Relaxed structures from a DFT study of P on O's site in HfZrO4 (P-1)

They can include metastable forms and reference structures, such as a clean host or a free molecule. Learned potentials proposed many of the starting structures, and made any amorphous part.

A periodic cell (Hf12O47PZr12, charge -1), relaxed in DD-RSH-CAM:
72
Lattice="-6.0065 5.1987 -5.2178 -6.0416 -5.2094 -5.2139 -3.3502 0.0228 10.493" pbc="T T T"
O -8.491 -0.819 -7.023
Zr -10.249 0.172 -6.708
Hf -7.382 -2.4 -6.335
Hf -7.354 2.826 -6.292
O -9.08 1.719 -6.027
O -10.931 -1.273 -5.293
O -6.401 -3.834 -5.118
O -6.224 1.31 -5.072
O -11.378 1.274 -5.036
O -8.121 -1.695 -4.415
O -8.105 3.513 -4.42
Hf -9.797 -2.815 -4.098
Hf -9.813 2.417 -4.124
Zr -6.955 -0.159 -3.679
Zr -12.035 -0.223 -3.644
O -8.641 0.921 -3.37
O -10.461 -1.34 -2.689
O -5.394 -1.298 -2.704
O -5.401 3.724 -2.629
O -5.866 -3.811 -2.41
O -5.814 1.302 -2.447
O -10.946 1.352 -2.433
O -7.677 -0.874 -1.783
O -2.54 -0.89 -1.818
O -7.63 4.323 -1.781
O -12.73 -0.863 -1.7
Zr -9.369 0.238 -1.479
Zr -4.239 0.217 -1.506
Zr -14.42 0.267 -1.355
Hf -6.491 -2.379 -1.041
Hf -6.456 2.796 -1.04
O -8.171 1.727 -0.757
O -3.087 1.769 -0.824
O -8.175 -3.49 -0.728
O -9.965 -1.274 -0.077
O -4.912 -1.26 -0.101
O -10.451 1.271 0.154
O -5.345 1.272 0.167
O -7.194 -1.741 0.883
O -7.19 3.476 0.854
O -12.095 -2.034 0.957
Hf -8.922 2.418 1.126
Hf -8.898 -2.88 1.173
P -13.251 0.4 1.231
Zr -10.968 -0.283 1.546
Zr -0.8 -0.178 1.546
Zr -6.031 -0.196 1.563
O -7.75 0.884 1.84
O -2.572 0.899 1.839
O -7.754 -4.39 1.872
O -4.467 -1.342 2.517
O -9.498 -1.404 2.581
O -9.587 3.847 2.551
O -10.076 -3.888 2.775
O -10.033 1.333 2.776
O -4.877 1.359 2.763
O -6.685 -0.73 3.494
Zr -3.308 0.211 3.721
Zr -8.449 0.275 3.756
O -7.486 -3.149 4.214
Hf -5.62 -2.361 4.163
Hf -5.521 2.791 4.202
O -7.301 1.804 4.451
O -4.016 -1.282 5.146
O -9.22 -1.148 5.139
O -9.179 3.936 5.156
O -4.402 1.221 5.362
O -6.347 -1.713 6.059
Hf -8.183 -2.574 6.283
Hf -7.965 2.418 6.385
Zr -5.117 -0.21 6.8
O -6.895 0.822 7.067
